Relaxed structures: Fm-3m ScS(100) on Cmc21 ZrGeTe4(010)

10 cells of ScS(100) on 3 of ZrGeTe4(010), with [021] along [001]; the film is strained by +3.0% and −4.7% in the plane and +0.5% along its normal. The learned potential PET-MAD placed the film on the substrate, for up to three pairs of terminations. DFT then relaxed up to 6 Å on each side of the interface, with the rest of the substrate held and the rest of the film rigid, and the same atoms of each slab alone.

The interface (18 Ge, 50 S, 50 Sc, 72 Te and 18 Zr atoms), relaxed in r2SCAN+rVV10:
208
Lattice="0 11.0912 0 -11.9854 0 0 0 0 50.4" pbc="T T F"
Te -11.979 10.726 6.882
Te -7.984 10.726 6.882
Te -3.989 10.726 6.882
Te -11.983 2.08 8.12
Te -7.988 2.08 8.12
Te -3.993 2.08 8.12
Te -9.992 8.044 8.477
Te -5.997 8.044 8.477
Te -2.002 8.044 8.477
Zr -9.986 0.023 9.003
Zr -5.991 0.023 9.003
Zr -1.996 0.023 9.003
Te -9.989 4.697 10.122
Te -5.994 4.697 10.122
Te -1.999 4.697 10.122
Ge -7.992 7.691 10.238
Ge -3.997 7.691 10.238
Ge -0.002 7.691 10.238
Ge -9.988 2.131 10.922
Ge -5.993 2.131 10.922
Ge -1.998 2.131 10.922
Te -11.983 10.258 11.04
Te -7.987 10.258 11.04
Te -3.992 10.258 11.04
Zr -7.99 5.552 12.147
Zr -3.995 5.552 12.147
Zr 0 5.552 12.147
Te -7.99 2.52 12.666
Te -3.995 2.52 12.666
Te 0 2.52 12.666
Te -9.988 7.613 12.998
Te -5.993 7.613 12.998
Te -1.998 7.613 12.998
Te -9.988 5.219 14.331
Te -5.993 5.219 14.331
Te -1.998 5.219 14.331
Te -9.988 10.764 14.924
Te -5.993 10.764 14.924
Te -1.998 10.764 14.924
Te -9.988 2.068 16.257
Te -5.993 2.068 16.257
Te -1.998 2.068 16.257
Te -7.99 8.065 16.59
Te -3.995 8.065 16.59
Te 0 8.065 16.59
Zr -7.99 0.006 17.108
Zr -3.995 0.006 17.108
Zr 0 0.006 17.108
Te -7.99 4.695 18.241
Te -3.995 4.695 18.241
Te 0 4.695 18.241
Ge -9.988 7.665 18.34
Ge -5.993 7.665 18.34
Ge -1.998 7.665 18.34
Ge -7.99 2.119 19.043
Ge -3.995 2.119 19.043
Ge 0 2.119 19.043
Te -9.988 10.241 19.142
Te -5.993 10.241 19.142
Te -1.998 10.241 19.142
Zr -9.988 5.552 20.275
Zr -5.993 5.552 20.275
Zr -1.998 5.552 20.275
Te -9.988 2.52 20.793
Te -5.993 2.52 20.793
Te -1.998 2.52 20.793
Te -7.99 7.613 21.126
Te -3.995 7.613 21.126
Te 0 7.613 21.126
Te -7.99 5.219 22.459
Te -3.995 5.219 22.459
Te 0 5.219 22.459
Te -7.99 10.764 23.052
Te -3.995 10.764 23.052
Te 0 10.764 23.052
Te -7.99 2.068 24.385
Te -3.995 2.068 24.385
Te 0 2.068 24.385
Te -9.988 8.065 24.717
Te -5.993 8.065 24.717
Te -1.998 8.065 24.717
Zr -9.974 0.002 25.209
Zr -5.99 0.011 25.203
Zr -2.014 11.089 25.217
Te -10.015 4.724 26.394
Te -5.956 4.737 26.448
Te -1.937 4.682 26.432
Ge -7.996 7.715 26.458
Ge -3.975 7.684 26.488
Ge -0.01 7.715 26.505
Ge -9.939 2.111 27.086
Ge -5.988 2.113 27.117
Ge -1.974 2.079 27.157
Te -7.967 10.277 27.243
Te -0.012 10.293 27.221
Te -4.01 10.255 27.25
Zr -8.064 5.631 28.395
Zr -11.968 5.607 28.526
Zr -3.852 5.559 28.459
Te -11.898 2.388 28.851
Te -4.043 2.429 28.924
Te -7.961 2.472 28.892
Te -10.023 7.873 29.136
Te -6.028 7.693 29.249
Te -2.052 7.696 29.441
Te -1.847 4.424 30.422
Te -9.943 4.773 30.446
Te -5.965 5.142 30.378
Sc -10.482 7.332 31.887
Sc -2.306 6.556 32.183
S -2.34 1.011 32.881
S -9.581 9.759 32.871
S -5.94 10.984 32.851
S -10.756 2.074 32.956
S -7.16 3.174 32.994
S -4.696 7.641 32.966
S -1.15 8.73 32.951
Sc -8.35 0.965 33.143
Sc -4.732 2.104 33.142
Sc -1.17 3.264 33.063
S -11.922 5.555 33.146
S -8.29 6.547 33.053
Sc -7.105 8.773 33.136
Sc -9.537 4.28 33.158
S -3.55 4.39 33.165
Sc -5.925 5.385 33.201
Sc -3.552 9.897 33.154
Sc -11.953 10.966 33.165
Sc -5.933 10.96 35.54
Sc -2.307 0.975 35.561
Sc -10.749 2.079 35.594
Sc -7.149 3.21 35.602
S -1.15 3.22 35.647
Sc -8.333 6.559 35.645
Sc -4.755 7.662 35.6
Sc -1.153 8.766 35.583
Sc -9.548 9.85 35.558
S -8.339 0.979 35.661
S -4.736 2.093 35.663
S -9.544 4.316 35.693
Sc -3.571 4.338 35.692
Sc -11.933 5.448 35.675
S -5.958 5.435 35.716
S -2.355 6.547 35.651
S -10.735 7.651 35.665
S -7.141 8.769 35.655
S -3.543 9.874 35.662
S -11.929 10.96 35.667
Sc -8.341 0.997 38.257
S -2.349 0.997 38.257
S -10.738 2.106 38.257
Sc -4.746 2.106 38.257
S -7.143 3.215 38.257
Sc -1.15 3.215 38.257
Sc -9.54 4.324 38.257
S -3.547 4.324 38.257
S -11.937 5.433 38.257
Sc -5.944 5.433 38.257
S -8.341 6.542 38.257
Sc -2.349 6.542 38.257
Sc -10.738 7.651 38.257
S -4.746 7.651 38.257
Sc -7.143 8.76 38.257
S -1.15 8.76 38.257
S -9.54 9.869 38.257
Sc -3.547 9.869 38.257
Sc -11.937 10.979 38.257
S -5.944 10.979 38.257
S -8.341 0.993 40.802
S -4.745 2.102 40.802
S -1.149 3.211 40.802
S -9.539 4.32 40.802
S -5.943 5.429 40.802
S -2.348 6.538 40.802
S -10.738 7.647 40.802
S -7.142 8.757 40.802
S -3.546 9.866 40.802
S -11.936 10.975 40.802
Sc -2.346 0.992 40.894
Sc -10.735 2.101 40.894
Sc -7.14 3.21 40.894
Sc -3.544 4.319 40.894
Sc -11.934 5.429 40.894
Sc -8.338 6.538 40.894
Sc -4.743 7.647 40.894
Sc -1.147 8.756 40.894
Sc -9.537 9.865 40.894
Sc -5.941 10.974 40.894
Sc -8.336 0.991 43.266
Sc -4.74 2.1 43.266
Sc -1.144 3.209 43.266
Sc -9.534 4.318 43.266
Sc -5.939 5.427 43.266
Sc -2.343 6.536 43.266
Sc -10.733 7.645 43.266
Sc -7.137 8.755 43.266
Sc -3.541 9.864 43.266
Sc -11.931 10.973 43.266
S -2.344 0.991 43.59
S -10.734 2.1 43.59
S -7.138 3.209 43.59
S -3.543 4.318 43.59
S -11.933 5.428 43.59
S -8.337 6.537 43.59
S -4.741 7.646 43.59
S -1.146 8.755 43.59
S -9.535 9.864 43.59
S -5.94 10.973 43.59

The strained slab of Fm-3m ScS(100) alone (50 S and 50 Sc atoms), relaxed in r2SCAN+rVV10:
100
Lattice="0 11.0912 0 -11.9854 0 0 0 0 24" pbc="T T F"
S -2.35 1.019 6.617
S -10.739 2.128 6.617
S -7.144 3.238 6.617
S -3.548 4.346 6.617
S -11.938 5.456 6.617
S -8.342 6.565 6.617
S -4.747 7.674 6.617
S -1.151 8.783 6.617
S -9.541 9.892 6.617
S -5.945 11.001 6.617
Sc -8.342 1.019 6.982
Sc -4.747 2.128 6.982
Sc -1.151 3.237 6.982
Sc -9.541 4.346 6.982
Sc -5.945 5.456 6.982
Sc -2.35 6.565 6.982
Sc -10.739 7.674 6.982
Sc -7.144 8.783 6.982
Sc -3.548 9.892 6.982
Sc -11.938 11.001 6.982
Sc -2.35 1.02 9.307
Sc -10.74 2.129 9.307
Sc -7.144 3.238 9.307
Sc -3.549 4.347 9.307
Sc -11.939 5.456 9.307
Sc -8.343 6.565 9.307
Sc -4.747 7.674 9.307
Sc -1.152 8.783 9.307
Sc -9.541 9.892 9.307
Sc -5.947 11.002 9.307
S -8.343 1.02 9.454
S -4.747 2.129 9.454
S -1.152 3.238 9.454
S -9.541 4.347 9.454
S -5.946 5.456 9.454
S -2.35 6.565 9.454
S -10.74 7.674 9.454
S -7.144 8.783 9.454
S -3.549 9.893 9.454
S -11.938 11.001 9.454
Sc -8.344 1.022 12.006
S -2.351 1.022 12.006
S -10.741 2.131 12.006
Sc -4.748 2.131 12.006
S -7.145 3.24 12.006
Sc -1.153 3.24 12.006
Sc -9.543 4.349 12.006
S -3.55 4.349 12.006
S -11.94 5.458 12.006
Sc -5.947 5.458 12.006
S -8.344 6.568 12.006
Sc -2.351 6.568 12.006
Sc -10.741 7.677 12.006
S -4.748 7.677 12.006
Sc -7.145 8.786 12.006
S -1.153 8.786 12.006
S -9.543 9.895 12.006
Sc -3.55 9.895 12.006
Sc -11.94 11.004 12.006
S -5.947 11.004 12.006
S -8.343 1.018 14.551
Sc -2.348 1.018 14.643
Sc -10.738 2.127 14.643
S -4.748 2.127 14.551
Sc -7.142 3.236 14.643
S -1.152 3.236 14.551
S -9.542 4.346 14.551
Sc -3.547 4.345 14.643
Sc -11.937 5.454 14.643
S -5.946 5.455 14.551
Sc -8.341 6.563 14.643
S -2.35 6.564 14.551
S -10.74 7.673 14.551
Sc -4.745 7.672 14.643
S -7.145 8.782 14.551
Sc -1.15 8.781 14.643
Sc -9.54 9.89 14.643
S -3.549 9.891 14.551
S -11.939 11 14.551
Sc -5.944 11 14.643
Sc -8.338 1.016 17.015
Sc -4.742 2.125 17.015
Sc -1.147 3.235 17.015
Sc -9.537 4.344 17.015
Sc -5.941 5.453 17.015
Sc -2.345 6.562 17.015
Sc -10.735 7.671 17.015
Sc -7.14 8.78 17.015
Sc -3.544 9.889 17.015
Sc -11.934 10.998 17.015
S -2.347 1.017 17.339
S -10.737 2.126 17.339
S -7.141 3.235 17.339
S -3.545 4.344 17.339
S -11.935 5.453 17.339
S -8.339 6.562 17.339
S -4.744 7.671 17.339
S -1.148 8.78 17.339
S -9.538 9.889 17.339
S -5.942 10.999 17.339
